Relaxed structures: Ti3Ga on amorphous HfSiO4

The learned potential PET-MAD made the oxide and the electrode by melting and quenching. DFT then relaxed the atoms toward forces of 0.1 eV/Å.

A periodic stack of oxide and electrode (Ga17Hf19O76Si19Ti50), relaxed in r2SCAN:
181
Lattice="10.5 0 0 0 10.5 0 0 0 25.3136" pbc="T T T"
O 6.891 7.475 0.071
Si 9.665 1.924 0.216
O 6.413 2.561 0.219
O 0.651 1.247 0.409
O 1.307 9.171 0.534
O 5.211 9.552 0.49
Hf 5.195 1.151 1.026
O 5.505 5.21 1.106
Hf 9.796 8.468 1.111
Si 6.487 8.682 1.051
O 7.934 9.471 1.238
O 3.504 6.908 1.285
O 2.908 4.287 1.414
O 10.49 6.643 1.391
O 3.196 1.311 1.529
O 8.82 1.831 1.581
Si 3.975 5.452 1.734
Hf 6.824 3.826 1.869
O 8.506 4.901 1.865
Hf 1.588 0.121 2.062
O 5.06 2.801 2.327
O 6.442 0.706 2.464
Si 9.503 5.983 2.499
O 6.108 8.02 2.495
O 10.175 9.951 2.474
O 8.636 7.419 2.734
O 2.932 9.302 2.667
Hf 3.225 2.895 2.841
Hf 8.297 0.341 3.003
O 3.996 5.252 3.378
Si 7.274 7.836 3.604
O 1.679 1.343 3.706
O 6.763 4.146 3.829
O 10.21 5.663 3.905
Si 2.978 8.771 4.211
O 7.537 9.272 4.268
O 1.524 8.136 4.483
O 7.063 6.654 4.629
O 4.088 7.624 4.57
O 3.673 2.387 4.759
O 8.794 0.847 4.896
Si 3.913 6.018 4.851
Si 2.681 1.16 5.065
Si 6.653 5.146 5.073
O 3.25 10.138 5.076
Hf 0.696 6.574 5.38
O 2.483 5.711 5.508
O 5.149 5.347 5.662
O 9.912 3.074 5.793
O 7.685 4.704 6.247
Ti 7.686 10.149 6.198
Hf 10.189 1.176 6.359
O 1.796 1.423 6.394
Si 9.202 4.214 6.63
Ga 9.832 8.694 6.706
O 10.192 5.482 6.859
Ga 5.569 1.201 7.298
Ga 7.765 7.905 8.034
Ti 2.808 2.239 8.115
O 8.857 3.598 8.112
Ga 1.226 8.908 8.539
Ti 10.102 6.76 8.558
Ti 7.795 1.92 8.767
Ti 7.473 5.018 8.91
Ti 5.984 9.664 8.879
Ti 9.08 10.059 8.931
Ga 2.095 4.808 9.307
Ga 5.705 6.994 9.303
Ga 0.798 0.948 9.364
Ti 3.106 7.38 9.634
Ti 10.159 3.616 9.671
Ti 4.811 4.369 9.667
Ti 5.106 1.691 9.77
Ti 3.166 10.245 9.965
Ti 2.6 2.553 10.693
Ti 8.014 8.068 10.754
Ga 7.138 0.368 10.938
Ga 8.928 5.575 10.903
Ti 7.377 3.282 11.049
Ti 0.869 6.438 10.974
Ti 0.193 9.086 11.096
Ti 9.511 1.519 11.242
Ti 5.348 8.681 11.518
Ti 6.3 5.823 11.629
Ti 3.279 5.415 11.706
Ti 2.563 8.39 12.094
Ti 1.746 0.529 12.251
Ga 4.89 3.341 12.275
Ti 0.834 4.048 12.292
Ti 4.575 0.713 12.375
Ti 8.682 9.88 12.908
Ti 9.624 7.291 13.076
Ti 8.794 4.399 13.267
Ga 4.538 6.926 13.441
Ti 7.293 1.928 13.451
Ti 2.468 2.567 13.761
Ti 10.043 1.934 13.902
Ti 6.974 7.701 13.97
Ti 6.237 4.677 14.223
Ti 1.683 6.748 14.175
Ti 0.695 9.649 14.232
Ti 3.76 9.38 14.261
Ga 6.228 10.205 14.363
Ti 3.553 4.841 14.774
Ti 4.884 2.074 15.049
Ti 0.453 4.412 15.085
Ga 8.296 5.852 15.512
Ti 8.619 0.102 15.557
Ti 8.29 3.206 15.659
Ti 10.142 7.725 15.792
Ti 2.604 0.733 15.854
Ti 4.685 6.855 16.07
Ti 2.331 8.54 16.271
Ga 0.175 1.992 16.451
Ga 2.664 3.296 16.705
Ti 4.997 9.801 16.739
Ga 6.725 1.411 16.792
Ti 5.759 4.169 16.774
Ti 1.901 6.022 16.862
Ga 0.294 10.012 17.19
O 5.596 6.061 17.722
Ti 4.412 1.8 18.037
O 5.955 8.699 18.217
Ti 1.778 1.301 18.478
O 5.391 3.602 18.948
O 1.953 5.887 18.902
Si 5.993 7.205 18.87
Hf 3.932 5.239 18.965
Hf 6.931 10.369 19.151
O 7.533 6.964 19.31
O 4.948 0.347 19.464
O 10.101 6.71 19.468
O 9.054 9.228 19.501
O 7.313 1.783 19.948
Si 8.864 7.643 19.852
O 7.843 4.16 20.048
O 4.883 6.748 19.957
O 2.259 10.174 20.048
Si 6.497 3.25 20.113
Si 0.827 5.838 20.058
O 0.548 1.781 20.228
O 3.211 2.008 20.167
Si 3.643 0.436 20.413
O 0.385 4.293 20.412
Hf 0.21 10.26 20.364
Hf 9.211 2.804 20.561
O 6.715 9.155 20.8
O 3.191 4.681 20.915
Hf 1.903 3.121 21.353
O 9.166 0.759 21.541
O 5.749 3.282 21.529
O 1.304 6.554 21.455
O 8.859 7.708 21.528
O 4.155 0.196 21.934
Si 7.375 8.411 22.038
O 0.587 9.366 22.231
O 9.253 3.369 22.409
O 6.653 7.118 22.601
O 1.961 1.41 22.799
Hf 3.023 5.67 22.755
Si 8.293 0.557 22.914
O 7.079 1.53 23.042
Hf 0.083 7.361 22.973
O 1.895 4.165 23.055
O 7.807 9.527 23.128
Si 3.397 0.749 23.244
Hf 5.853 3.003 23.505
O 4.662 4.71 23.59
O 9.634 5.753 23.582
Si 8.992 4.296 23.71
O 7.354 4.506 23.92
O 4.297 7.205 23.879
O 1.828 7.09 23.959
O 4.389 1.652 24.141
O 2.867 10.004 24.141
Hf 0.769 10.278 24.062
O 9.346 0.873 24.192
Hf 6.033 6.195 24.184
O 9.93 8.646 24.411
O 9.584 3.417 24.949
Hf 3.138 8.156 25.167

A periodic stack of oxide and electrode (Ga17Hf19O76Si19Ti50), relaxed in r2SCAN:
181
Lattice="10.5 0 0 0 10.5 0 0 0 25.5963" pbc="T T T"
O 1.217 4.702 0.349
O 3.615 5.748 0.255
O 1.645 7.924 0.302
O 2.351 0.29 0.354
O 8.745 1.334 0.357
O 4.917 1.122 0.509
O 3.329 3.078 0.825
Si 2.692 4.625 0.943
O 7.276 9.193 0.936
Hf 5.447 9.727 1.081
Hf 1.023 9.665 1.195
Hf 8.456 7.715 1.426
O 9.65 3.458 1.627
Si 9.438 1.857 1.708
O 9.49 5.907 1.892
O 6.859 6.674 2.044
O 0.312 1.069 2.083
Hf 4.859 2.472 2.148
O 5.833 4.129 2.092
O 4.437 8.826 2.546
O 6.066 0.797 2.643
O 2.758 4.807 2.561
O 9.846 8.853 2.554
Si 6.419 5.411 2.936
O 8.486 1.716 3.02
O 2.217 10.091 3.166
Hf 9.601 4.599 3.395
Si 7.303 0.811 3.691
O 7.692 4.824 3.731
Si 3.456 9.151 3.738
O 1.073 3.226 3.938
Si 1.937 4.66 3.936
O 4.216 2.406 4.023
O 0.728 5.728 4.033
O 5.282 5.882 4.034
O 7.846 9.811 3.971
Hf 1.225 1.155 4.075
Si 9.393 9.289 4.095
O 2.778 7.886 4.535
O 10.264 0.039 4.645
O 4.21 9.975 4.927
O 6.854 1.578 5.034
O 9.477 7.986 5.007
O 3.039 4.832 5.112
Si 4.523 5.456 5.375
O 9.521 4.672 5.581
O 2.218 0.922 5.776
Hf 5.227 2.29 5.788
Si 2.826 7.586 6.142
O 5.343 4.303 6.171
Hf 10.049 6.526 6.185
Si 3.387 10.435 6.271
O 4.248 6.76 6.387
O 1.585 6.683 6.625
O 2.797 9.041 6.926
O 4.522 0.799 7.038
Ti 8.677 4.07 7.174
Ga 7.601 6.416 7.824
Ti 6.022 4.208 8.142
Ga 7.973 1.968 8.468
Ti 1.466 5.848 8.549
Ti 5.084 6.974 8.663
Ti 5.281 1.469 8.861
Ga 9.553 10.087 8.934
Ti 0.223 2.192 9.245
Ti 9.676 7.301 9.151
Ti 7.012 8.971 9.229
Ti 1.596 8.837 9.295
Ti 9.429 4.588 9.643
Ti 3.737 3.586 9.708
Ga 4.349 9.351 9.795
Ti 2.743 1.069 10.319
Ti 3.102 6.742 10.441
Ti 7.598 6.492 10.517
Ti 6.89 3.36 10.641
Ti 7.879 0.743 10.804
Ti 1.356 4.282 10.848
Ga 5.233 5.412 10.856
Ti 0.347 0.164 11.207
Ti 8.684 8.797 11.407
Ti 0.718 7.063 11.454
Ti 5.144 0.817 11.579
Ga 9.607 2.679 11.691
Ti 5.845 8.008 11.668
Ti 2.617 9.148 11.903
Ti 9.41 5.272 12.372
Ti 1.758 2.048 12.671
Ti 4.193 3.562 12.713
Ti 6.631 5.322 13.046
Ti 7.099 2.508 13.074
Ti 3.626 6.666 13.081
Ga 0.086 8.906 13.335
Ga 7.162 10.156 13.346
Ga 1.597 4.731 13.466
Ga 4.618 9.259 13.559
Ti 9.72 0.871 13.691
Ti 8.233 7.427 13.77
Ti 4.508 1.294 14.205
Ti 1.945 10.457 14.448
Ti 9.457 3.56 14.64
Ti 1.053 7.026 14.741
Ti 5.703 7.146 14.951
Ti 2.377 2.692 15.19
Ti 5.846 3.503 15.185
Ti 3.52 5.382 15.447
Ga 7.827 5.444 15.482
Ti 7.771 1.543 15.641
Ti 3.417 8.344 15.642
Ti 8.901 9.43 15.589
Ti 5.973 9.99 15.803
Ga 0.87 4.636 16.199
Ti 10.338 1.515 16.415
Ga 3.396 0.532 16.581
Ti 0.863 9.2 16.698
Ti 9.673 6.952 16.946
Ga 5.683 5.227 17.076
Ga 7.116 7.993 17.102
Ga 2.035 6.746 17.244
Ti 7.915 3.564 17.438
Ti 5.529 2.106 17.602
Ti 7.806 0.13 17.904
Ti 4.5 7.228 18.185
Ga 5.12 9.867 18.277
O 0.296 1.615 18.534
O 0.728 9.693 18.627
O 9.758 6.718 19.028
O 7.892 4.745 19.2
O 10.342 4.168 19.288
Hf 0.991 7.862 19.431
O 4.853 2.87 19.455
O 2.252 3.143 19.542
Si 0.685 2.851 19.56
Si 0.141 0.321 19.714
Si 9.291 5.333 19.743
Hf 5.911 4.607 19.796
O 9.011 10.494 19.801
O 4.641 6.223 20.056
Si 3.536 2.59 20.373
O 2.758 8.5 20.358
O 0.224 1.87 20.819
O 3.281 1.089 20.86
O 0.824 10.024 21.011
O 1.321 6.458 21.134
O 9.374 5.563 21.342
Hf 3.374 6.943 21.382
O 7.003 8.55 21.477
O 3.754 3.698 21.574
O 6.835 0.879 21.741
O 6.62 4.637 21.656
Hf 8.346 10.016 21.675
Hf 2.655 9.992 21.916
O 0.857 4.017 22
Si 0.335 5.527 22.087
O 4.437 8.507 22.328
O 9.484 8.699 22.625
Si 6.042 8.42 22.765
Hf 0.608 2.243 22.876
O 9.328 0.965 23.124
Si 3.55 4.147 23.135
O 3.272 5.776 23.103
Si 6.186 0.827 23.204
O 2.022 8.321 23.227
O 1.885 0.76 23.328
O 4.59 0.984 23.363
Hf 6.534 5.046 23.545
O 6.137 6.994 23.535
O 0.205 6.016 23.624
O 6.511 9.745 23.668
O 2.438 3.172 23.823
O 4.923 3.944 23.955
O 7.084 1.879 24.115
Hf 0.055 8.153 24.103
O 9.863 3 24.337
Si 8.692 1.802 24.401
O 7.974 4.666 24.767
Hf 3.188 7.381 24.794
Hf 3.33 1.55 24.868
O 9.223 7.086 25.31
O 4.472 8.697 25.3
O 10.22 9.635 25.381
Hf 9.782 5.046 25.57

A periodic stack of oxide and electrode (Ga17Hf19O76Si19Ti50), relaxed in r2SCAN:
181
Lattice="10.5 0 0 0 10.5 0 0 0 25.8228" pbc="T T T"
O 3.431 5.489 0.259
O 5.354 9.649 0.305
Hf 0.719 2.666 0.532
Hf 10.057 6.106 0.659
O 1.08 7.376 0.793
Si 1.994 8.691 0.944
O 7.89 9.506 0.935
O 9.357 2.093 1.099
O 5.69 7.105 1.314
Si 5.048 8.589 1.48
O 3.459 8.215 1.588
O 8.74 6.976 1.722
Hf 4.341 5.77 1.895
O 1.957 2.384 2.017
O 7.135 2.807 1.988
O 1.356 9.725 2.016
O 0.07 4.672 2.075
O 4.396 3.561 2.334
O 4.205 1.005 2.735
Hf 8.032 8.51 2.729
Si 3.291 2.313 2.856
Si 5.955 3.409 2.897
O 5.74 9.085 2.864
O 6.224 5.003 3.209
Hf 8.765 1.769 3.288
O 7.618 0.212 3.427
O 3.193 5.992 3.421
Si 0.552 9.881 3.429
O 10.469 0.886 3.497
O 9.805 8.876 3.487
Si 10.366 4.937 3.66
Hf 5.605 0.286 3.977
O 8.778 4.992 3.956
O 5.915 2.46 4.171
O 0.707 6.217 4.221
O 7.364 7.225 4.226
O 2.907 2.569 4.416
O 0.453 3.617 4.419
Si 7.339 5.644 4.354
Si 2.266 6.166 4.729
O 1.61 9.688 4.66
O 8.518 2.434 5.16
O 4.19 9.878 5.187
Si 1.803 3.36 5.306
O 2.762 7.494 5.497
Si 2.8 9.103 5.572
O 2.414 4.833 5.663
O 6.863 4.966 5.766
O 6.286 0.686 5.887
Hf 6.689 2.833 6.194
O 1.322 2.513 6.616
O 4.704 2.652 6.797
Ti 9.584 2.222 6.936
Hf 4.514 0.609 7.126
O 2.812 9.569 7.164
Ti 7.444 0.074 7.332
Ti 8.735 7.768 7.324
Ga 9.901 10.105 7.332
Ti 1.639 0.725 7.755
Ti 6.884 5.353 7.848
Ga 0.049 5.834 8.001
Ti 6.425 8.163 8.494
Ti 1.321 3.327 8.63
Ti 4.68 3.437 8.572
Ti 0.44 8.332 8.946
Ti 7.238 2.399 9.013
Ti 3.505 8.924 9.089
Ti 9.154 3.988 9.166
Ti 5.87 0.064 9.501
Ti 10.007 1.343 9.496
Ga 4.514 6.248 9.48
Ti 8.571 6.827 9.803
Ti 8.467 9.435 9.819
Ti 3.182 1.47 9.939
Ti 1.7 6.068 10.079
Ti 6.676 4.807 10.559
Ti 1.487 10.119 10.573
Ga 3.226 3.986 10.857
Ti 6.195 7.97 11.129
Ti 5.347 2.329 11.336
Ti 0.701 2.945 11.452
Ti 9.799 5.27 11.482
Ga 4.33 10.095 11.544
Ti 8.271 2.741 11.643
Ti -0.001 7.971 11.622
Ga 7.157 0.184 11.88
Ti 2.866 7.892 11.894
Ti 4.604 5.761 12.424
Ti 9.99 0.566 12.466
Ti 2.375 1.07 12.784
Ti 1.648 5.4 12.771
Ti 7.417 6.256 13.053
Ga 6.308 3.684 13.514
Ti 8.522 8.974 13.455
Ti 3.6 3.281 13.589
Ti 0.958 9.216 13.752
Ti 5.287 0.977 13.861
Ga 10.092 6.729 13.938
Ti 5.664 8.023 13.88
Ti 9.011 4.293 14.015
Ga 3.518 9.534 14.009
Ti 8.01 1.613 14.098
Ti 0.613 2.553 14.216
Ti 2.767 7.068 14.652
Ti 5.039 5.472 15.162
Ga 2.083 4.551 15.354
Ti 9.967 0.265 15.47
Ti 2.91 1.15 15.524
Ga 7.089 10.085 15.54
Ti 7.961 7.393 15.698
Ti 6.116 2.288 16.045
Ga 10.408 8.182 16.021
Ga 9.306 2.851 16.276
Ti 4.709 9.097 16.258
Ti 7.573 4.794 16.414
Ti 10.395 5.475 16.427
Ga 2.145 9.152 16.471
Ga 3.693 3.342 16.727
Ti 2.962 6.272 17.194
Ga 5.839 6.979 17.198
Ga 5.492 4.488 17.831
O 1.175 6.125 18.111
O 10.276 8.11 19.226
Si 0.33 6.617 19.395
O 5.501 9.692 19.507
Hf 7.647 5.294 19.615
O 8.213 9.612 19.699
O 9.826 5.38 19.775
O 2.817 0.227 19.853
O 5.781 4.633 19.982
O 7.016 7.244 20.076
Si 6.831 8.871 20.102
O 1.36 2.47 20.231
O 0.175 0.018 20.258
Si 9.69 9.224 20.265
Si 4.051 9.748 20.309
O 3.589 8.209 20.374
Si 1.504 0.894 20.555
O 1.2 6.578 20.821
O 8.102 3.761 21.051
Hf 0.935 4.247 21.111
O 2.91 4.789 21.055
Hf 4.751 4.143 21.57
O 9.598 8.474 21.71
O 6.593 9.17 21.727
Hf 3.103 6.956 21.806
O 4.306 10.325 21.829
O 7.836 1.077 21.902
O 5.509 2.328 21.903
O 10.062 2.437 22.117
Si 8.406 2.553 22.051
O 4.875 6.079 22.192
O 1.668 0.844 22.29
O 10.18 5.276 22.435
O 1.774 8.601 22.557
Hf 6.051 0.655 22.676
Hf 0.224 7.263 22.808
O 1.627 3.425 22.93
Hf 6.134 7.608 22.905
Si 0.813 2.027 23.1
O 7.289 6.041 23.068
O 2.003 6.232 23.401
O 4.213 8.202 23.358
O 8.085 3.061 23.629
Hf 3.023 9.794 23.552
O 4.22 3.81 23.667
Hf 8.709 5.053 23.782
O 4.366 1.017 24.074
O 6.91 8.678 24.347
Hf 2.511 4.694 24.541
O 9.723 6.757 24.505
O 0.466 1.629 24.597
Si 4.319 2.524 24.735
O 7.117 0.725 24.78
O 2.851 2.745 25.419
O 0.69 4.428 25.409
O 2.292 9.443 25.359
Si 6.906 9.771 25.536
O 5.661 2.846 25.583
Hf 7.66 2.644 25.745
O 8.44 4.548 25.722

A periodic stack of oxide and electrode (Ga17Hf19O76Si19Ti50), relaxed in r2SCAN:
181
Lattice="10.5 0 0 0 10.5 0 0 0 25.6333" pbc="T T T"
O 9.176 2.683 0.013
O 3.772 3.819 0.208
Si 0.181 2.185 0.258
O 9.698 7.253 0.381
O 0.1 0.534 0.48
O 6.53 3.104 0.608
O 3.342 0.186 0.674
O 1.619 5.315 0.746
Hf 4.864 2.055 0.838
Si 8.057 3.377 0.974
O 8.407 4.934 1.029
Hf 0.893 7.082 1.202
O 6.783 7.848 1.384
O 0.801 2.743 1.655
O 9.254 9.351 1.697
O 1.449 9.223 1.869
Si 0.058 10.225 1.947
O 3.646 5.965 2.009
Hf 8.426 6.605 2.088
Si 3.032 9.859 2.054
O 6.114 0.978 2.173
Hf 2.528 3.995 2.191
O 4.144 8.725 2.193
O 3.655 2.439 2.317
O 8.354 2.533 2.442
O 10.302 6.68 2.882
O 0.076 0.606 3.264
Si 7.082 1.706 3.254
Hf 5.811 8.545 3.311
O 2.934 0.193 3.434
O 0.935 4.411 3.511
O 7.714 5.357 3.473
Hf 10.364 2.718 3.611
Si 3.704 6.149 3.671
O 7.836 8.02 3.709
O 3.445 4.584 4.045
O 2.35 6.948 4.132
O 5.059 6.928 4.072
O 7.903 0.623 4.178
O 6.42 2.759 4.24
O 5.196 9.942 4.556
Si 3.871 0.338 4.798
Hf 0.662 6.145 4.8
O 9.257 3.76 4.945
Si 8.145 4.976 4.961
O 10.336 8.534 4.953
O 1.091 2.026 5.074
Si 8.77 8.084 5.057
O 4.135 1.846 5.335
O 8.999 6.434 5.415
Hf 0.814 10.373 5.569
Si 8.024 0.316 5.787
O 7.933 9.181 5.934
O 2.826 10.184 5.891
Hf 2.712 3.351 6.001
O 1.091 4.668 6.12
O 7.069 4.685 6.08
Hf 5.899 3.048 6.181
O 9.541 0.731 6.265
O 4.409 4.327 6.527
O 6.987 1.223 6.615
Ti 0.109 2.6 6.857
Ti 2.797 0.254 7.863
Ti 0.743 4.972 8.093
Ga 4.167 7.879 8.344
Ti 4.085 4.808 8.42
Ti 10.441 0.262 8.496
Ga 2.185 2.684 8.543
Ti 7.08 1.409 8.691
Ti 8.34 6.038 8.671
Ga 7.469 8.511 8.723
Ga 9.086 3.447 8.869
Ti 10.492 7.696 8.936
Ga 6.569 4.005 9.242
Ti 4.673 2.2 9.572
Ti 2.294 6.512 9.636
Ga 2.106 9.165 9.685
Ti 4.924 10.002 9.666
Ti 5.921 6.613 9.999
Ti 0.309 2.32 10.413
Ti 8.088 10.272 10.453
Ti 10.37 5.379 10.633
Ti 2.845 4.029 10.715
Ti 2.654 0.979 10.804
Ti 8.005 2.412 11.251
Ga 7.864 5.204 11.271
Ti 8.706 7.751 11.254
Ti 0.178 10.079 11.402
Ti 3.86 6.477 11.845
Ga 1.049 7.499 11.788
Ga 6.138 8.791 11.783
Ti 5.533 4.044 11.878
Ti 5.576 0.883 11.955
Ti 3.343 9.246 12.107
Ga 9.896 3.668 12.598
Ti 6.371 6.502 13.003
Ti 3.505 2.513 13.078
Ti 1.675 4.876 13.067
Ti 8.295 9.784 13.095
Ti 0.855 1.503 13.265
Ti 9.92 6.576 13.66
Ti 7.879 4.642 13.936
Ti 2.437 7.386 14.02
Ti 0.432 9.342 14.094
Ti 8.408 1.941 14.173
Ti 4.216 5.113 14.205
Ti 5.014 8.245 14.297
Ti 3.159 0.067 14.405
Ti 6.096 0.186 14.599
Ti 5.743 2.954 14.684
Ti 7.742 7.981 14.985
Ti 10.472 3.599 15.183
Ti 2.593 3.368 15.538
Ga 8.799 10.342 15.763
Ti 1.299 5.863 15.853
Ti 6.368 6.134 16.034
Ti 1.144 0.942 16.08
Ga 9.1 5.84 16.214
Ga 2.326 8.809 16.303
Ga 4.179 1.443 16.432
Ga 7.642 3.756 16.486
Ga 3.86 6.714 16.452
Ti 10.235 8.21 16.466
Ti 5.018 9.339 16.614
Ti 6.76 1.337 16.961
Ga 9.405 1.993 17.091
Ti 4.699 4.164 17.122
Ti 1.066 3.466 17.772
O 10.269 8.408 18.594
O 6.573 1.496 19.185
O 4.858 3.537 19.157
O 8.053 9.87 19.235
Si 9.549 9.525 19.608
O 1.664 3.613 19.75
Si 0.43 7.572 19.907
Si 6.121 2.895 19.963
O 0.313 6.005 19.971
O 0.052 0.13 20.139
Si 6.915 0.158 20.074
O 5.622 9.677 20.15
O 7.368 3.828 20.338
O 1.722 8.341 20.417
O 2.964 0.927 20.528
Hf 3.366 2.844 20.541
O 9.626 8.287 20.826
O 3.246 5.227 21.144
Hf 1.666 10.217 21.245
O 5.351 2.453 21.359
Hf 1.181 4.865 21.368
O 4.482 7.605 21.387
O 7.439 0.555 21.53
Si 5.533 8.822 21.535
O 6.982 8.211 21.851
Si 4.275 6.116 21.997
Hf 7.355 4.428 22.213
O 0.024 3.52 22.343
O 5.648 5.387 22.343
O 2.459 3.16 22.385
O 8.72 5.784 22.54
Hf 8.684 7.698 22.63
O 1.038 0.916 22.704
O 1.069 6.588 22.694
O 5.099 9.912 22.694
Si 1.092 2.489 23.019
O 2.472 9.012 23.083
Hf 6.561 1.16 23.238
O 7.322 2.929 23.409
O 3.505 6.444 23.469
Si 2.12 7.458 23.526
O 9.857 8.89 23.729
Hf 3.887 9.968 24.381
O 4.857 1.227 24.499
O 7.513 7.866 24.536
O 7.629 0.183 24.571
O 1.119 2.575 24.653
O 5.033 8.653 25.14
O 2.16 7.551 25.17
Hf 8.826 9.314 25.296
O 5.566 6.138 25.411
Si 6.209 7.595 25.488
Hf 3.642 5.711 25.576

A periodic stack of oxide and electrode (Ga17Hf19O76Si19Ti50), relaxed in r2SCAN:
181
Lattice="10.5 0 0 0 10.5 0 0 0 26.5085" pbc="T T T"
O 1.434 5.598 0.086
O 3.721 0.105 0.206
Hf 3.399 6.157 0.15
O 9.91 7.425 0.251
O 5.244 2.281 0.359
Hf 8.069 5.802 0.4
O 1.21 9.657 0.501
O 9.973 2.568 0.615
O 4.253 8.004 0.643
O 6.68 4.449 0.921
Si 5.415 3.544 1.327
O 9.134 10.275 1.403
O 3.961 4.332 1.484
O 7.171 7.105 1.752
Hf 7.528 9.053 1.801
Hf 0.688 6.514 1.878
O 2.729 6.24 2.125
Si 4.413 8.728 2.133
O 5.728 9.703 2.074
Si 1.524 9.776 2.084
Hf 9.719 1.563 2.201
O 9.344 5.649 2.273
O 3.049 9.508 2.536
O 1.163 4.489 2.602
O 1.06 0.714 2.716
O 0.609 8.556 2.701
O 7.855 1.769 2.837
Si 2.817 4.573 2.801
O 5.651 3.117 2.92
O 4.704 7.643 3.276
O 2.931 2.883 3.46
O 8.306 8.433 3.62
Si 7.115 2.853 3.749
Hf 7.518 6.398 3.796
O 10.167 2.628 3.91
O 7.902 4.265 3.926
O 0.765 6.534 4.019
Hf 10.192 4.739 4.125
O 3.444 5.148 4.254
Hf 10.154 8.147 4.574
Hf 4.442 2.308 4.685
Hf 1.266 1.738 4.752
O 9.073 6.337 5.008
O 0.299 10.323 5.048
O 6.402 2.255 5.063
Hf 4.346 7.061 5.149
O 3.24 0.743 5.187
O 6.153 6.386 5.171
O 1.273 4.045 5.358
Si 2.742 4.657 5.795
O 4.209 8.879 5.918
O 3.766 3.401 6.141
O 3.091 6.083 6.444
O 10.44 8.432 6.504
Si 3.48 10.188 6.491
O 0.908 1.533 6.691
Si 0.393 10.243 6.767
O 2.026 9.777 7.121
O 4.319 0.551 7.577
Ti 9.977 7.586 8.232
Ti 0.869 2.05 8.748
Ga 2.075 4.439 8.652
Ti 3.729 2.226 8.796
Ga 9.54 10.463 8.762
Ti 1.624 9.775 9.324
Ti 10.151 4.873 9.392
Ti 4.956 10.289 9.354
Ti 7.71 9.069 9.808
Ti 8.193 6.355 9.984
Ti 7.257 1.314 10.067
Ti 1.672 6.706 10.132
Ga 5.614 7.664 10.226
Ti 5.669 4.567 10.332
Ti 10.131 8.187 10.735
Ti 3.036 3.842 10.967
Ti 2.375 1.158 11.096
Ga 0.401 3.169 11.226
Ti 3.289 8.896 11.218
Ti 5.008 2 11.259
Ti 9.642 0.842 11.396
Ti 8.227 3.858 11.444
Ga 3.994 6.256 11.463
Ti 5.962 10.048 11.943
Ti 10.214 5.639 12.194
Ti 7.208 6.475 12.248
Ti 8.336 9.064 12.389
Ti 0.891 9.507 12.662
Ti 7.341 2.031 13.044
Ti 5.254 4.56 13.127
Ti 2.124 7.105 13.174
Ga 2.017 4.288 13.32
Ti 5.045 7.674 13.447
Ti 3.535 9.936 13.596
Ti 3.765 2.226 13.706
Ti 10.154 2.855 13.865
Ga 9.83 7.611 14.06
Ti 9.164 0.156 14.315
Ga 1.458 0.891 14.456
Ti 8.264 5.017 14.45
Ti 6.027 0.435 14.739
Ti 0.436 5.37 14.987
Ti 7.342 8.364 14.962
Ti 3.471 5.458 15.317
Ti 1.644 8.716 15.407
Ti 5.51 3.325 15.458
Ti 5.946 6.107 15.7
Ga 8.261 2.222 15.781
Ti 4.572 8.748 15.782
Ti 2.065 3.151 15.892
Ti 3.588 0.957 16.281
Ga 9.735 9.158 16.487
Ti 0.15 1.087 16.899
Ti 8.762 6.716 16.899
Ti 10.238 3.903 17.035
Ga 7.509 4.369 16.997
Ga 1.011 6.718 17.117
Ti 7.497 10.407 17.08
Ga 3.53 7.084 17.492
Ga 6.48 7.975 17.639
Ga 5.91 1.882 17.743
Ti 4.709 4.305 17.813
Ti 1.886 9.431 17.928
Ga 2.222 4.789 18.094
Ga 4.802 10.001 18.115
Ti 2.044 2.122 18.466
Ti 8.521 2.404 18.631
O 9.126 6.881 18.981
Hf 7.335 5.755 19.493
O 0.554 8.855 19.519
O 5.424 5.116 19.569
Si 9.909 7.812 20.047
Hf 0.018 0.285 20.188
O 8.185 4.015 20.16
O 1.806 1.298 20.337
O 9.322 1.889 20.647
O 8.894 8.888 20.84
Hf 3.943 4.815 20.885
O 3.781 2.879 21.001
O 2.229 5.664 21.19
O 7.407 6.793 21.192
O 10.407 6.848 21.221
Si 9.156 3.377 21.292
O 0.048 4.177 21.405
Si 2.974 1.561 21.455
O 3.976 0.312 21.606
O 6.373 9.23 21.603
Si 0.752 5.602 21.769
Si 7.639 8.272 21.761
O 0.425 10.228 22.164
O 4.949 5.594 22.47
O 6.686 1.481 22.613
O 8.494 3.396 22.79
Hf 5.469 10.484 22.776
O 2.28 1.784 22.9
O 0.751 5.8 23.366
O 7.916 8.299 23.413
Si 7.208 2.672 23.554
O 3.354 4.017 23.553
Si 0.761 9.979 23.688
Si 4.794 4.754 23.829
O 6.027 3.7 23.919
Si 2.376 2.858 24.091
O 2.34 9.847 24.079
O 0.883 3.313 24.375
O 0.135 8.541 24.4
O 5.526 8.759 24.433
O 4.83 0.73 24.596
O 10.415 0.455 24.767
Si 7.05 8.204 24.798
O 7.92 2.216 24.926
Hf 0.557 6.606 25.072
Hf 9.698 3.038 25.263
O 4.615 5.414 25.298
O 2.526 7.425 25.306
Hf 3.662 9.167 25.35
O 7.134 6.734 25.443
O 2.986 2.357 25.512
O 9.408 4.998 25.595
Si 4.229 1.418 25.935
O 7.764 9.13 26.015
Hf 9.898 9.519 26.11
